Relaxed structures from a DFT study of SiH(NMe2)3 adsorbed on fluorinated wurtzite ZnO(10-10), with 11.9 F per nm²

They can include metastable forms and reference structures, such as a clean host or a free molecule. Learned potentials proposed many of the starting structures, and made any amorphous part.

A slab (C6F32H19N3O48SiZn64), relaxed in r2SCAN+rVV10 with the first 72 atoms held:
173
Lattice="12.9027 0 0 0 10.3924 0 0 0 34" pbc="T T F"
F 0.228 5.084 5
F 6.679 5.086 5.002
F 0.231 10.291 5
F 6.679 10.28 5.001
F 3.348 4.795 5.56
F 9.8 4.792 5.567
F 3.35 9.99 5.565
F 9.803 9.985 5.575
Zn 5.143 0.086 6.165
Zn 11.598 0.092 6.163
Zn 5.142 5.278 6.165
Zn 11.596 5.282 6.166
Zn 1.609 5.006 6.352
Zn 8.059 5.004 6.354
Zn 1.609 10.204 6.354
Zn 8.057 10.197 6.355
O 4.894 1.881 6.752
O 11.345 1.885 6.753
O 4.891 7.072 6.755
O 11.343 7.074 6.755
F 1.657 1.815 6.924
F 8.106 1.809 6.923
F 1.655 7.01 6.924
F 8.105 7.008 6.924
Zn 6.365 2.623 7.646
Zn 12.816 2.628 7.646
O 0.067 4.546 7.565
O 6.515 4.541 7.564
Zn 6.362 7.818 7.645
Zn 12.815 7.821 7.645
O 0.065 9.74 7.562
O 6.511 9.736 7.564
Zn 3.394 2.386 7.68
Zn 9.843 2.387 7.68
Zn 3.392 7.582 7.68
Zn 9.842 7.583 7.68
F 2.96 4.326 7.984
F 9.396 4.321 7.989
F 2.952 9.521 7.987
F 9.393 9.515 7.994
Zn 0.012 5.168 9.414
Zn 6.463 5.165 9.413
Zn 0.011 10.362 9.412
Zn 6.462 10.361 9.413
O 0.015 1.943 9.505
O 6.466 1.941 9.506
O 0.015 7.141 9.506
O 6.466 7.138 9.506
O 3.229 1.921 9.574
O 9.68 1.92 9.573
O 3.228 7.118 9.574
O 9.68 7.115 9.574
Zn 3.212 5.186 9.766
Zn 9.664 5.185 9.766
Zn 3.213 10.382 9.767
Zn 9.664 10.382 9.767
Zn 1.595 2.583 10.441
Zn 4.875 2.57 10.447
Zn 8.046 2.583 10.441
Zn 11.327 2.569 10.447
Zn 1.595 7.781 10.441
Zn 4.876 7.765 10.447
Zn 8.047 7.78 10.441
Zn 11.326 7.766 10.447
O 1.552 4.545 10.519
O 4.884 4.542 10.481
O 8.002 4.544 10.52
O 11.336 4.541 10.481
O 1.551 9.742 10.519
O 4.884 9.737 10.481
O 8.002 9.741 10.52
O 11.336 9.738 10.481
O 1.614 1.954 12.291
O 4.911 1.952 12.313
O 8.019 1.966 12.309
Zn 4.889 5.173 12.345
Zn 11.346 5.169 12.348
O 1.546 7.145 12.307
O 4.882 7.149 12.341
O 11.33 7.14 12.342
O 8.005 7.153 12.314
Zn 4.889 10.376 12.349
Zn 8.011 0.001 12.376
O 11.363 1.958 12.354
Zn 1.547 5.182 12.382
Zn 8.017 5.189 12.376
Zn 1.552 10.388 12.385
Zn 11.357 10.367 12.352
Zn 3.204 7.812 13.039
Zn 3.246 2.586 13.089
Zn 9.683 2.577 13.079
Zn 9.665 7.815 13.053
O 3.218 4.536 13.208
O 9.682 4.527 13.237
O 3.225 9.747 13.227
O 9.678 9.75 13.213
O 6.453 4.552 13.334
O 6.451 9.742 13.333
O 12.901 9.733 13.337
Zn 0.067 2.552 13.405
Zn 6.462 2.576 13.389
O 12.885 4.528 13.362
Zn 0.01 7.776 13.415
Zn 6.457 7.772 13.41
F 2.991 6.991 14.838
F 9.374 1.744 14.86
F 3.499 1.799 14.887
F 9.413 6.991 14.857
O 0.488 1.832 15.119
Zn 3.375 5.037 15.084
Zn 9.807 5.006 15.097
Zn 3.362 10.19 15.127
Zn 9.845 10.217 15.114
Zn 6.321 0.019 15.186
Zn 12.81 0.054 15.232
O 6.462 1.944 15.23
Zn 6.319 5.24 15.184
Zn 12.768 5.178 15.21
O 0.063 7.113 15.242
O 6.494 7.16 15.266
F 1.648 4.548 15.919
F 8.074 4.471 15.909
F 1.671 9.553 15.925
F 8.101 9.643 15.899
O 11.332 9.611 16.013
O 4.837 4.514 16.063
O 4.856 9.676 16.095
O 11.235 4.793 16.244
Zn 7.902 2.454 16.436
Zn 1.5 2.549 16.524
Zn 4.959 2.659 16.515
Zn 1.577 7.573 16.467
Zn 8.029 7.647 16.452
Zn 11.546 7.789 16.558
Zn 5.098 7.875 16.649
F 3.191 2.31 17.348
F 9.57 2.363 17.321
F 3.312 7.371 17.292
F 9.748 7.46 17.316
Zn 11.169 3.53 17.649
F 6.476 2.566 17.779
F 0.134 3.003 17.813
F 0.15 7.604 17.815
F 6.652 7.708 17.83
H 11.128 0.781 18.159
H 12.848 0.635 18.538
H 7.759 0.697 18.737
C 11.836 0.502 18.94
H 9.553 5.613 18.853
H 8.55 4.15 19.026
H 9.352 0.011 19.111
H 11.703 9.823 19.145
C 8.471 0.479 19.544
N 10.589 3.89 19.536
C 9.363 4.727 19.464
H 11.903 5.562 19.509
N 11.662 1.301 20.141
C 11.697 4.684 20.129
H 6.941 2.668 20.174
H 12.598 4.073 20.174
H 7.992 10.143 20.209
N 8.815 1.684 20.277
Si 10.364 2.34 20.487
H 9.062 5.062 20.463
H 0.787 1.302 20.708
C 7.658 2.297 20.914
C 12.706 1.044 21.119
H 11.435 5.022 21.137
H 12.728 10.377 21.403
H 7.146 1.564 21.549
H 7.963 3.13 21.551
H 10.511 2.836 21.879
H 12.546 1.634 22.022

A slab (C6F32H19N3O48SiZn64), relaxed in r2SCAN+rVV10 with the first 72 atoms held:
173
Lattice="12.9027 0 0 0 10.3924 0 0 0 34" pbc="T T F"
F 0.228 5.084 5
F 6.679 5.086 5.002
F 0.231 10.291 5
F 6.679 10.28 5.001
F 3.348 4.795 5.56
F 9.8 4.792 5.567
F 3.35 9.99 5.565
F 9.803 9.985 5.575
Zn 5.143 0.086 6.165
Zn 11.598 0.092 6.163
Zn 5.142 5.278 6.165
Zn 11.596 5.282 6.166
Zn 1.609 5.006 6.352
Zn 8.059 5.004 6.354
Zn 1.609 10.204 6.354
Zn 8.057 10.197 6.355
O 4.894 1.881 6.752
O 11.345 1.885 6.753
O 4.891 7.072 6.755
O 11.343 7.074 6.755
F 1.657 1.815 6.924
F 8.106 1.809 6.923
F 1.655 7.01 6.924
F 8.105 7.008 6.924
Zn 6.365 2.623 7.646
Zn 12.816 2.628 7.646
O 0.067 4.546 7.565
O 6.515 4.541 7.564
Zn 6.362 7.818 7.645
Zn 12.815 7.821 7.645
O 0.065 9.74 7.562
O 6.511 9.736 7.564
Zn 3.394 2.386 7.68
Zn 9.843 2.387 7.68
Zn 3.392 7.582 7.68
Zn 9.842 7.583 7.68
F 2.96 4.326 7.984
F 9.396 4.321 7.989
F 2.952 9.521 7.987
F 9.393 9.515 7.994
Zn 0.012 5.168 9.414
Zn 6.463 5.165 9.413
Zn 0.011 10.362 9.412
Zn 6.462 10.361 9.413
O 0.015 1.943 9.505
O 6.466 1.941 9.506
O 0.015 7.141 9.506
O 6.466 7.138 9.506
O 3.229 1.921 9.574
O 9.68 1.92 9.573
O 3.228 7.118 9.574
O 9.68 7.115 9.574
Zn 3.212 5.186 9.766
Zn 9.664 5.185 9.766
Zn 3.213 10.382 9.767
Zn 9.664 10.382 9.767
Zn 1.595 2.583 10.441
Zn 4.875 2.57 10.447
Zn 8.046 2.583 10.441
Zn 11.327 2.569 10.447
Zn 1.595 7.781 10.441
Zn 4.876 7.765 10.447
Zn 8.047 7.78 10.441
Zn 11.326 7.766 10.447
O 1.552 4.545 10.519
O 4.884 4.542 10.481
O 8.002 4.544 10.52
O 11.336 4.541 10.481
O 1.551 9.742 10.519
O 4.884 9.737 10.481
O 8.002 9.741 10.52
O 11.336 9.738 10.481
O 1.546 1.948 12.307
O 11.329 1.943 12.342
O 4.882 1.953 12.341
O 8.005 1.956 12.314
Zn 4.889 5.18 12.349
O 1.614 7.149 12.29
O 4.911 7.148 12.314
O 8.019 7.163 12.31
Zn 4.889 10.369 12.345
Zn 11.345 10.365 12.348
Zn 1.552 5.192 12.385
Zn 8.01 5.198 12.376
Zn 11.356 5.171 12.352
O 11.361 7.154 12.353
Zn 1.546 10.378 12.382
Zn 8.017 10.385 12.377
Zn 3.204 2.616 13.039
Zn 9.665 2.619 13.054
Zn 3.245 7.782 13.088
Zn 9.682 7.772 13.083
O 3.225 4.55 13.227
O 9.677 4.554 13.213
O 3.217 9.733 13.207
O 9.682 9.722 13.24
O 6.451 4.546 13.333
O 12.9 4.535 13.334
O 6.452 9.749 13.334
Zn 0.009 2.578 13.415
Zn 6.458 2.577 13.41
Zn 0.066 7.747 13.402
Zn 6.462 7.773 13.39
O 12.884 9.723 13.362
F 2.99 1.794 14.837
F 9.417 1.793 14.858
F 9.376 6.942 14.866
F 3.493 6.995 14.887
Zn 3.361 4.992 15.127
Zn 9.843 5.021 15.115
O 0.488 7.025 15.113
Zn 3.372 10.233 15.083
Zn 9.808 10.2 15.101
Zn 6.317 0.046 15.183
O 0.063 1.914 15.242
Zn 6.32 5.216 15.187
Zn 12.808 5.248 15.229
O 6.461 7.141 15.232
Zn 12.768 10.371 15.21
O 6.494 1.965 15.266
F 1.67 4.356 15.924
F 8.1 4.447 15.9
F 1.647 9.738 15.919
F 8.073 9.671 15.909
O 11.331 4.412 16.01
O 4.855 4.48 16.095
O 4.835 9.711 16.061
O 11.237 9.985 16.247
Zn 7.897 7.656 16.44
Zn 1.576 2.377 16.468
Zn 8.028 2.451 16.453
Zn 1.504 7.734 16.517
Zn 4.957 7.857 16.514
Zn 11.544 2.59 16.557
Zn 5.097 2.679 16.649
F 3.31 2.175 17.291
F 9.746 2.265 17.316
F 3.192 7.502 17.349
F 9.562 7.573 17.331
Zn 11.175 8.718 17.65
F 0.148 2.406 17.815
F 6.65 2.512 17.831
F 6.469 7.77 17.78
F 0.133 8.166 17.809
H 11.092 5.982 18.171
H 12.808 5.8 18.553
H 7.719 5.935 18.767
H 9.665 0.454 18.887
C 11.792 5.679 18.95
H 11.639 4.607 19.137
H 8.607 9.423 19.056
H 9.301 5.229 19.152
H 12.015 0.307 19.52
C 9.446 9.964 19.494
C 8.428 5.719 19.577
N 10.638 9.08 19.55
C 11.783 9.827 20.137
N 11.625 6.459 20.164
H 6.944 7.958 20.166
H 12.659 9.18 20.169
H 7.939 5.01 20.256
N 8.794 6.931 20.287
Si 10.361 7.54 20.503
H 9.165 10.303 20.498
H 0.738 6.381 20.771
C 7.65 7.578 20.912
H 11.543 10.168 21.149
C 12.641 6.145 21.155
H 12.625 5.079 21.411
H 7.971 8.41 21.542
H 7.117 6.863 21.552
H 10.52 8.034 21.895
H 12.481 6.716 22.07

A slab (C6F32H19N3O48SiZn64), relaxed in r2SCAN+rVV10 with the first 72 atoms held:
173
Lattice="12.9027 0 0 0 10.3924 0 0 0 34" pbc="T T F"
F 0.228 5.084 5
F 6.679 5.086 5.002
F 0.231 10.291 5
F 6.679 10.28 5.001
F 3.348 4.795 5.56
F 9.8 4.792 5.567
F 3.35 9.99 5.565
F 9.803 9.985 5.575
Zn 5.143 0.086 6.165
Zn 11.598 0.092 6.163
Zn 5.142 5.278 6.165
Zn 11.596 5.282 6.166
Zn 1.609 5.006 6.352
Zn 8.059 5.004 6.354
Zn 1.609 10.204 6.354
Zn 8.057 10.197 6.355
O 4.894 1.881 6.752
O 11.345 1.885 6.753
O 4.891 7.072 6.755
O 11.343 7.074 6.755
F 1.657 1.815 6.924
F 8.106 1.809 6.923
F 1.655 7.01 6.924
F 8.105 7.008 6.924
Zn 6.365 2.623 7.646
Zn 12.816 2.628 7.646
O 0.067 4.546 7.565
O 6.515 4.541 7.564
Zn 6.362 7.818 7.645
Zn 12.815 7.821 7.645
O 0.065 9.74 7.562
O 6.511 9.736 7.564
Zn 3.394 2.386 7.68
Zn 9.843 2.387 7.68
Zn 3.392 7.582 7.68
Zn 9.842 7.583 7.68
F 2.96 4.326 7.984
F 9.396 4.321 7.989
F 2.952 9.521 7.987
F 9.393 9.515 7.994
Zn 0.012 5.168 9.414
Zn 6.463 5.165 9.413
Zn 0.011 10.362 9.412
Zn 6.462 10.361 9.413
O 0.015 1.943 9.505
O 6.466 1.941 9.506
O 0.015 7.141 9.506
O 6.466 7.138 9.506
O 3.229 1.921 9.574
O 9.68 1.92 9.573
O 3.228 7.118 9.574
O 9.68 7.115 9.574
Zn 3.212 5.186 9.766
Zn 9.664 5.185 9.766
Zn 3.213 10.382 9.767
Zn 9.664 10.382 9.767
Zn 1.595 2.583 10.441
Zn 4.875 2.57 10.447
Zn 8.046 2.583 10.441
Zn 11.327 2.569 10.447
Zn 1.595 7.781 10.441
Zn 4.876 7.765 10.447
Zn 8.047 7.78 10.441
Zn 11.326 7.766 10.447
O 1.552 4.545 10.519
O 4.884 4.542 10.481
O 8.002 4.544 10.52
O 11.336 4.541 10.481
O 1.551 9.742 10.519
O 4.884 9.737 10.481
O 8.002 9.741 10.52
O 11.336 9.738 10.481
O 1.625 1.957 12.284
O 4.917 1.951 12.312
O 8.033 1.984 12.325
Zn 4.886 5.19 12.337
O 1.576 7.127 12.298
O 8.006 7.146 12.31
O 11.329 7.118 12.339
O 4.89 7.161 12.334
Zn 11.344 10.38 12.348
Zn 1.549 0 12.386
Zn 8.001 0.018 12.374
O 11.343 1.969 12.361
Zn 11.336 5.145 12.351
Zn 1.543 5.167 12.383
Zn 8.02 5.18 12.382
Zn 4.886 10.373 12.351
Zn 9.668 7.838 13.016
Zn 3.253 2.591 13.081
Zn 3.214 7.811 13.059
Zn 9.678 2.555 13.163
O 3.221 4.541 13.206
O 3.218 9.752 13.23
O 9.669 9.768 13.208
O 9.685 4.52 13.286
O 6.443 4.567 13.334
O 12.888 9.727 13.305
O 6.45 9.756 13.341
Zn 0.065 2.502 13.405
Zn 6.459 2.591 13.39
O 12.876 4.484 13.362
Zn 0.026 7.782 13.368
Zn 6.463 7.786 13.408
F 9.363 7.112 14.844
F 3.526 1.841 14.895
F 3.176 7.01 14.871
F 9.422 1.695 14.962
O 0.542 1.68 15.052
Zn 3.39 5.026 15.081
Zn 9.78 5.153 15.094
Zn 9.839 10.116 15.139
Zn 3.333 10.228 15.12
Zn 6.32 0.053 15.195
O 6.503 1.977 15.232
Zn 12.821 5.227 15.152
Zn 6.272 5.27 15.178
O 0.212 7.132 15.168
Zn 12.77 10.329 15.25
O 6.439 7.187 15.265
F 1.65 4.493 15.859
F 8.059 4.578 15.87
F 8.072 9.652 15.928
O 11.32 9.399 15.975
F 1.683 9.578 15.984
O 4.832 4.5 16.092
O 4.832 9.731 16.091
O 11.239 5.332 16.258
Zn 1.477 2.495 16.449
Zn 7.934 2.558 16.432
Zn 4.972 2.646 16.532
Zn 11.459 7.531 16.509
Zn 1.565 7.604 16.485
Zn 7.924 7.662 16.5
Zn 5.01 7.91 16.615
F 9.6 2.885 17.319
F 3.14 2.33 17.351
F 3.257 7.4 17.354
F 9.599 7.404 17.368
F 12.808 3.08 17.455
Zn 11.154 4.052 17.688
F 6.506 2.516 17.775
F 0.094 7.497 17.785
F 6.517 7.711 17.846
H 12.489 0.593 18.517
H 0.678 5.162 18.566
H 2.231 4.336 18.718
H 0.943 1.562 19.141
C 1.442 4.854 19.278
C 0.082 0.959 19.427
H 8.929 4.604 19.49
H 10.399 6.433 19.459
N 11.037 4.422 19.647
H 12.148 6.247 19.633
H 1.88 5.763 19.709
H 9.493 2.961 19.811
H 0.442 0.087 19.985
C 9.657 4.01 20.045
C 11.185 5.871 19.967
H 10.335 0.549 20.097
N 12.082 1.74 20.258
N 0.9 3.995 20.314
Si 12.238 3.405 20.569
H 2.677 2.902 20.664
C 11.029 0.937 20.854
H 11.088 6.024 21.047
H 9.507 4.18 21.115
C 1.934 3.495 21.21
H 11.457 0.079 21.386
H 10.456 1.525 21.573
H 2.456 4.323 21.704
H 1.5 2.86 21.986
H 11.767 3.611 21.967

A slab (C6F32H19N3O48SiZn64), relaxed in r2SCAN+rVV10 with the first 72 atoms held:
173
Lattice="12.9027 0 0 0 10.3924 0 0 0 34" pbc="T T F"
F 0.228 5.084 5
F 6.679 5.086 5.002
F 0.231 10.291 5
F 6.679 10.28 5.001
F 3.348 4.795 5.56
F 9.8 4.792 5.567
F 3.35 9.99 5.565
F 9.803 9.985 5.575
Zn 5.143 0.086 6.165
Zn 11.598 0.092 6.163
Zn 5.142 5.278 6.165
Zn 11.596 5.282 6.166
Zn 1.609 5.006 6.352
Zn 8.059 5.004 6.354
Zn 1.609 10.204 6.354
Zn 8.057 10.197 6.355
O 4.894 1.881 6.752
O 11.345 1.885 6.753
O 4.891 7.072 6.755
O 11.343 7.074 6.755
F 1.657 1.815 6.924
F 8.106 1.809 6.923
F 1.655 7.01 6.924
F 8.105 7.008 6.924
Zn 6.365 2.623 7.646
Zn 12.816 2.628 7.646
O 0.067 4.546 7.565
O 6.515 4.541 7.564
Zn 6.362 7.818 7.645
Zn 12.815 7.821 7.645
O 0.065 9.74 7.562
O 6.511 9.736 7.564
Zn 3.394 2.386 7.68
Zn 9.843 2.387 7.68
Zn 3.392 7.582 7.68
Zn 9.842 7.583 7.68
F 2.96 4.326 7.984
F 9.396 4.321 7.989
F 2.952 9.521 7.987
F 9.393 9.515 7.994
Zn 0.012 5.168 9.414
Zn 6.463 5.165 9.413
Zn 0.011 10.362 9.412
Zn 6.462 10.361 9.413
O 0.015 1.943 9.505
O 6.466 1.941 9.506
O 0.015 7.141 9.506
O 6.466 7.138 9.506
O 3.229 1.921 9.574
O 9.68 1.92 9.573
O 3.228 7.118 9.574
O 9.68 7.115 9.574
Zn 3.212 5.186 9.766
Zn 9.664 5.185 9.766
Zn 3.213 10.382 9.767
Zn 9.664 10.382 9.767
Zn 1.595 2.583 10.441
Zn 4.875 2.57 10.447
Zn 8.046 2.583 10.441
Zn 11.327 2.569 10.447
Zn 1.595 7.781 10.441
Zn 4.876 7.765 10.447
Zn 8.047 7.78 10.441
Zn 11.326 7.766 10.447
O 1.552 4.545 10.519
O 4.884 4.542 10.481
O 8.002 4.544 10.52
O 11.336 4.541 10.481
O 1.551 9.742 10.519
O 4.884 9.737 10.481
O 8.002 9.741 10.52
O 11.336 9.738 10.481
O 1.615 1.952 12.289
O 4.91 1.952 12.312
O 8.023 1.967 12.312
Zn 4.885 5.173 12.345
Zn 11.344 5.169 12.348
O 1.547 7.146 12.307
O 4.881 7.149 12.341
O 11.329 7.14 12.342
O 8.007 7.153 12.313
Zn 4.891 10.376 12.348
Zn 8.012 0.003 12.375
O 11.362 1.959 12.355
Zn 1.551 5.184 12.381
Zn 8.02 5.189 12.378
Zn 1.553 10.387 12.386
Zn 11.358 10.369 12.351
Zn 3.205 7.811 13.043
Zn 3.245 2.584 13.09
Zn 9.684 2.577 13.09
Zn 9.665 7.816 13.054
O 3.217 4.535 13.214
O 9.684 4.527 13.244
O 3.227 9.746 13.226
O 9.68 9.752 13.216
O 6.451 4.554 13.329
O 6.453 9.745 13.333
O 12.9 9.731 13.336
Zn 0.067 2.559 13.398
Zn 6.461 2.58 13.385
O 12.888 4.535 13.359
Zn 0.009 7.773 13.414
Zn 6.458 7.776 13.405
F 2.979 6.978 14.836
F 3.5 1.8 14.889
F 9.384 1.756 14.883
F 9.424 6.984 14.856
O 0.498 1.839 15.106
Zn 3.368 5.023 15.095
Zn 9.821 4.995 15.111
Zn 3.376 10.193 15.124
Zn 9.847 10.225 15.113
Zn 6.332 0.025 15.187
Zn 12.815 0.064 15.224
O 6.464 1.95 15.224
Zn 6.307 5.246 15.177
Zn 12.772 5.181 15.208
O 0.061 7.117 15.246
O 6.497 7.163 15.259
F 1.643 4.54 15.944
F 8.068 4.501 15.903
F 1.679 9.563 15.911
F 8.108 9.635 15.897
O 11.335 9.643 16.028
O 4.838 4.504 16.066
O 4.867 9.679 16.095
O 11.255 4.755 16.243
Zn 7.886 2.487 16.432
Zn 8.044 7.634 16.441
Zn 1.508 2.528 16.523
Zn 4.965 2.652 16.532
Zn 1.591 7.588 16.457
Zn 11.559 7.819 16.553
Zn 5.114 7.879 16.65
F 3.325 7.377 17.285
F 9.768 7.444 17.309
F 3.194 2.304 17.354
F 9.533 2.484 17.35
Zn 11.196 3.489 17.661
F 6.476 2.507 17.789
F 0.124 2.871 17.836
F 0.174 7.675 17.808
F 6.67 7.683 17.823
H 12 0.129 18.31
H 9.545 0.325 18.569
H 9.174 5.245 18.663
H 11.426 6.086 18.877
C 12.094 0.41 19.366
H 8.716 3.7 19.407
H 0.147 0.912 19.508
N 10.78 4.187 19.541
C 9.349 4.579 19.512
C 9.698 0.631 19.609
H 12.687 5.107 19.643
C 11.636 5.389 19.689
N 10.992 1.28 19.761
H 8.884 1.301 19.889
H 12.09 9.877 19.956
H 9.634 10.122 20.233
H 9.068 5.114 20.422
Si 11.228 2.762 20.561
H 11.447 5.908 20.634
H 12.689 2.944 20.72
N 10.272 2.822 21.975
H 10.255 0.737 22.213
H 10.355 4.918 22.161
C 10.035 4.042 22.722
C 9.992 1.637 22.765
H 8.926 1.584 23.02
H 8.97 4.163 22.956
H 10.561 1.64 23.704
H 10.587 4.04 23.671

A slab (C6F32H19N3O48SiZn64), relaxed in r2SCAN+rVV10 with the first 72 atoms held:
173
Lattice="12.9027 0 0 0 10.3924 0 0 0 34" pbc="T T F"
F 0.228 5.084 5
F 6.679 5.086 5.002
F 0.231 10.291 5
F 6.679 10.28 5.001
F 3.348 4.795 5.56
F 9.8 4.792 5.567
F 3.35 9.99 5.565
F 9.803 9.985 5.575
Zn 5.143 0.086 6.165
Zn 11.598 0.092 6.163
Zn 5.142 5.278 6.165
Zn 11.596 5.282 6.166
Zn 1.609 5.006 6.352
Zn 8.059 5.004 6.354
Zn 1.609 10.204 6.354
Zn 8.057 10.197 6.355
O 4.894 1.881 6.752
O 11.345 1.885 6.753
O 4.891 7.072 6.755
O 11.343 7.074 6.755
F 1.657 1.815 6.924
F 8.106 1.809 6.923
F 1.655 7.01 6.924
F 8.105 7.008 6.924
Zn 6.365 2.623 7.646
Zn 12.816 2.628 7.646
O 0.067 4.546 7.565
O 6.515 4.541 7.564
Zn 6.362 7.818 7.645
Zn 12.815 7.821 7.645
O 0.065 9.74 7.562
O 6.511 9.736 7.564
Zn 3.394 2.386 7.68
Zn 9.843 2.387 7.68
Zn 3.392 7.582 7.68
Zn 9.842 7.583 7.68
F 2.96 4.326 7.984
F 9.396 4.321 7.989
F 2.952 9.521 7.987
F 9.393 9.515 7.994
Zn 0.012 5.168 9.414
Zn 6.463 5.165 9.413
Zn 0.011 10.362 9.412
Zn 6.462 10.361 9.413
O 0.015 1.943 9.505
O 6.466 1.941 9.506
O 0.015 7.141 9.506
O 6.466 7.138 9.506
O 3.229 1.921 9.574
O 9.68 1.92 9.573
O 3.228 7.118 9.574
O 9.68 7.115 9.574
Zn 3.212 5.186 9.766
Zn 9.664 5.185 9.766
Zn 3.213 10.382 9.767
Zn 9.664 10.382 9.767
Zn 1.595 2.583 10.441
Zn 4.875 2.57 10.447
Zn 8.046 2.583 10.441
Zn 11.327 2.569 10.447
Zn 1.595 7.781 10.441
Zn 4.876 7.765 10.447
Zn 8.047 7.78 10.441
Zn 11.326 7.766 10.447
O 1.552 4.545 10.519
O 4.884 4.542 10.481
O 8.002 4.544 10.52
O 11.336 4.541 10.481
O 1.551 9.742 10.519
O 4.884 9.737 10.481
O 8.002 9.741 10.52
O 11.336 9.738 10.481
O 1.551 1.965 12.316
O 4.892 1.955 12.344
O 8.004 1.96 12.313
O 11.348 1.956 12.348
Zn 4.899 5.18 12.342
Zn 11.358 5.179 12.342
O 1.551 7.162 12.317
O 8 7.159 12.316
Zn 4.91 10.371 12.341
Zn 11.359 10.373 12.342
Zn 1.567 0.001 12.37
Zn 1.569 5.198 12.374
Zn 8.018 5.195 12.371
O 4.893 7.155 12.351
O 11.346 7.154 12.352
Zn 8.021 10.388 12.373
Zn 3.218 2.61 13.044
Zn 9.669 2.604 13.046
Zn 3.216 7.804 13.052
Zn 9.666 7.795 13.051
O 3.233 4.547 13.222
O 9.688 4.543 13.206
O 3.236 9.744 13.21
O 9.69 9.735 13.213
O 6.455 4.562 13.341
O 0.01 9.749 13.343
O 6.463 9.737 13.337
Zn 0.016 2.592 13.416
Zn 6.466 2.591 13.405
O 0.009 4.564 13.35
Zn 0.017 7.777 13.426
Zn 6.467 7.767 13.431
F 2.98 1.785 14.848
F 9.432 1.76 14.845
F 9.398 6.944 14.848
F 2.973 6.954 14.851
Zn 3.404 4.994 15.113
Zn 9.845 4.992 15.094
Zn 3.411 10.223 15.088
Zn 9.867 10.197 15.093
Zn 6.372 0.038 15.178
Zn 12.826 0.059 15.183
Zn 6.356 5.235 15.197
Zn 12.806 5.245 15.202
O 0.072 1.981 15.276
O 6.511 1.959 15.25
O 0.075 7.167 15.292
O 6.517 7.158 15.301
F 8.11 4.383 15.846
F 1.663 4.455 15.914
F 8.132 9.639 15.882
F 1.68 9.654 15.873
O 4.881 4.487 16.088
O 11.317 4.505 16.085
O 4.878 9.74 16.08
O 11.34 9.752 16.096
Zn 8.054 2.4 16.445
Zn 1.652 7.66 16.449
Zn 1.608 2.45 16.476
Zn 8.086 7.643 16.469
Zn 5.126 2.672 16.623
Zn 11.583 2.692 16.632
Zn 5.154 7.944 16.647
Zn 11.631 7.951 16.646
F 3.335 2.233 17.288
F 9.785 2.232 17.283
F 3.378 7.437 17.283
F 9.844 7.452 17.265
F 6.657 2.425 17.811
F 0.215 2.559 17.833
F 0.293 7.894 17.817
F 6.709 7.899 17.834
H 7.726 5.771 18.095
H 11.836 5.28 18.318
H 9.299 4.976 18.372
H 7.774 4.158 18.798
C 8.298 5.121 18.782
H 10.743 3.099 19.37
C 12.044 5.553 19.369
H 12.049 6.638 19.452
H 0.149 5.186 19.6
H 9.021 8.244 19.576
H 10.642 8.968 19.61
N 8.36 5.715 20.091
H 6.543 6.769 20.07
C 9.81 8.606 20.234
C 11.066 3.542 20.326
N 11.07 4.986 20.268
H 12.066 3.155 20.545
H 6.433 5.116 20.709
C 7.064 6.012 20.668
H 9.424 9.465 20.796
Si 9.808 5.908 20.987
H 10.376 3.195 21.098
N 10.233 7.556 21.133
H 12.17 8.275 21.583
H 7.181 6.398 21.682
C 11.243 7.967 22.087
H 9.603 5.365 22.357
H 10.893 8.812 22.69
H 11.486 7.144 22.762
